Relaxed surfaces of Hf (Fm-3m)

Miller indices refer to the conventional cell with roughly a = 4.5 Å. A slab's termination, or an adsorbate's site, needn't be the most stable one. Unless it was free, the lattice is the bulk crystal's, which may come from another functional.

A (111) slab (Hf6), relaxed in r2SCAN:
6
Lattice="3.1657 0 0 -1.5828 2.7416 0 0 0 27.9239" pbc="T T F"
Hf 0 0 7.62
Hf 0 1.828 10.034
Hf 1.583 0.914 12.693
Hf 0 0 15.231
Hf 0 1.828 17.89
Hf 1.583 0.914 20.304

A (100) slab (Hf7), relaxed in r2SCAN:
7
Lattice="3.1657 0 0 0 3.1657 0 0 0 28.4309" pbc="T T F"
Hf 0 0 7.623
Hf 1.583 1.583 9.651
Hf 0 0 11.983
Hf 1.583 1.583 14.215
Hf 0 0 16.448
Hf 1.583 1.583 18.78
Hf 0 0 20.808

A (110) slab (Hf10), relaxed in r2SCAN:
10
Lattice="3.1657 0 0 0 4.477 0 0 0 29.2456" pbc="T T F"
Hf 0 0 7.653
Hf 1.583 2.238 9.075
Hf 0 0 10.652
Hf 1.583 2.238 12.259
Hf 0 0 13.842
Hf 1.583 2.238 15.403
Hf 0 0 16.987
Hf 1.583 2.238 18.594
Hf 0 0 20.171
Hf 1.583 2.238 21.592

A (210) slab (Hf16), relaxed in r2SCAN:
16
Lattice="4.477 0 0 -2.2385 5.0054 0 0 0 30.0162" pbc="T T F"
Hf 0 0.15 7.669
Hf 2.238 2.028 8.676
Hf 0 4.047 9.426
Hf 0 1.026 10.479
Hf 2.238 3.023 11.503
Hf 2.238 0.016 12.474
Hf 0 2 13.533
Hf 2.238 4.02 14.522
Hf 2.238 0.985 15.494
Hf 0 3.005 16.483
Hf 2.238 4.989 17.542
Hf 2.238 1.983 18.514
Hf 0 3.979 19.538
Hf 0 0.959 20.59
Hf 2.238 2.977 21.34
Hf 0 4.856 22.348

A (221) slab (Hf21), relaxed in r2SCAN:
21
Lattice="3.1657 0 0 0 9.4971 0 0 0 29.9232" pbc="T T F"
Hf 0 9.388 7.747
Hf 1.583 2.452 8.335
Hf 0 5.408 9.009
Hf 1.583 7.966 9.869
Hf 0 1.086 10.514
Hf 1.583 3.768 11.049
Hf 0 6.294 11.976
Hf 1.583 8.97 12.767
Hf 0 2.123 13.478
Hf 1.583 4.736 14.243
Hf 0 7.387 14.962
Hf 1.583 0.541 15.68
Hf 0 3.153 16.445
Hf 1.583 5.803 17.157
Hf 0 8.479 17.947
Hf 1.583 1.508 18.874
Hf 0 4.19 19.409
Hf 1.583 6.807 20.054
Hf 0 9.365 20.914
Hf 1.583 2.824 21.588
Hf 0 5.385 22.177

A (531) slab (Hf42), relaxed in r2SCAN:
42
Lattice="7.0787 0 0 0 8.3756 0 0 0 30.8916" pbc="T T F"
Hf 7.024 8.334 7.772
Hf 6.324 2.862 8.378
Hf 2.792 7.206 8.448
Hf 2.056 1.715 9.016
Hf 5.696 6.049 9.185
Hf 4.929 0.589 9.786
Hf 1.352 4.809 9.829
Hf 4.296 3.586 10.534
Hf 0.724 7.768 10.562
Hf 0.029 2.396 11.212
Hf 3.538 6.575 11.275
Hf 2.81 1.223 11.971
Hf 6.371 5.368 12.048
Hf 2.122 4.203 12.754
Hf 5.656 8.37 12.814
Hf 4.957 2.992 13.525
Hf 1.426 7.178 13.607
Hf 0.709 1.794 14.303
Hf 4.251 5.971 14.358
Hf 3.542 0.595 15.087
Hf 7.076 4.787 15.075
Hf 2.834 3.588 15.817
Hf 6.368 7.781 15.805
Hf 5.66 2.404 16.534
Hf 2.122 6.582 16.589
Hf 1.406 1.198 17.285
Hf 4.953 5.384 17.366
Hf 4.254 0.006 18.078
Hf 0.709 4.172 18.138
Hf 3.539 3.008 18.843
Hf 0.021 7.152 18.92
Hf 6.372 1.801 19.617
Hf 2.803 5.979 19.68
Hf 2.107 0.608 20.33
Hf 5.614 4.789 20.358
Hf 1.479 3.567 21.063
Hf 4.981 7.786 21.106
Hf 4.214 2.327 21.707
Hf 0.776 6.661 21.876
Hf 0.039 1.17 22.444
Hf 3.586 5.514 22.514
Hf 2.886 0.042 23.12

A (310) slab (Hf44), relaxed in r2SCAN:
44
Lattice="4.477 0 0 0 14.1574 0 0 0 30.5731" pbc="T T F"
Hf 0 0.102 7.664
Hf 2.238 9.352 8.345
Hf 2.238 2.111 8.399
Hf 0 4.252 9.045
Hf 0 11.364 9.094
Hf 2.238 13.497 9.579
Hf 2.238 6.419 9.713
Hf 0 8.495 10.213
Hf 0 1.461 10.302
Hf 2.238 3.59 10.978
Hf 2.238 10.622 11.01
Hf 0 5.707 11.695
Hf 0 12.757 11.739
Hf 2.238 0.722 12.433
Hf 2.238 7.783 12.43
Hf 0 9.914 13.134
Hf 0 2.849 13.182
Hf 2.238 4.991 13.886
Hf 2.238 12.037 13.903
Hf 0 0.024 14.599
Hf 0 7.095 14.591
Hf 2.238 2.117 15.294
Hf 2.238 9.209 15.28
Hf 0 4.231 15.982
Hf 0 11.302 15.974
Hf 2.238 6.335 16.687
Hf 2.238 13.446 16.67
Hf 0 1.412 17.439
Hf 0 8.477 17.391
Hf 2.238 3.543 18.143
Hf 2.238 10.604 18.14
Hf 0 12.726 18.835
Hf 0 5.619 18.878
Hf 2.238 0.703 19.563
Hf 2.238 7.735 19.595
Hf 0 9.865 20.271
Hf 0 2.831 20.36
Hf 2.238 4.907 20.86
Hf 2.238 11.987 20.994
Hf 0 7.074 21.528
Hf 0 14.12 21.479
Hf 2.238 1.974 22.228
Hf 2.238 9.215 22.174
Hf 0 11.223 22.909

A (221) slab (Hf42), relaxed in r2SCAN:
42
Lattice="3.1657 0 0 0 18.9941 0 0 0 30.6693" pbc="T T F"
Hf 0 18.903 7.749
Hf 1.583 2.424 8.374
Hf 1.583 12.12 8.434
Hf 0 5.288 9.067
Hf 0 14.687 9.063
Hf 1.583 7.93 9.774
Hf 1.583 17.478 9.856
Hf 0 10.652 10.536
Hf 0 1.048 10.559
Hf 1.583 3.719 11.121
Hf 1.583 13.233 11.225
Hf 0 6.366 11.883
Hf 0 15.808 11.958
Hf 1.583 8.949 12.669
Hf 1.583 18.457 12.781
Hf 0 2.11 13.513
Hf 0 11.617 13.471
Hf 1.583 4.746 14.23
Hf 1.583 14.255 14.24
Hf 0 7.384 14.941
Hf 0 16.88 15
Hf 1.583 0.53 15.728
Hf 1.583 10.029 15.669
Hf 0 3.168 16.44
Hf 0 12.654 16.429
Hf 1.583 5.804 17.156
Hf 1.583 15.292 17.199
Hf 0 8.451 17.888
Hf 0 17.959 18
Hf 1.583 11.1 18.711
Hf 1.583 1.548 18.787
Hf 0 13.675 19.444
Hf 0 4.195 19.548
Hf 1.583 6.867 20.11
Hf 1.583 16.256 20.133
Hf 0 9.431 20.813
Hf 0 18.979 20.895
Hf 1.583 2.627 21.603
Hf 1.583 12.222 21.607
Hf 0 14.789 22.236
Hf 0 5.49 22.295
Hf 1.583 8.006 22.92
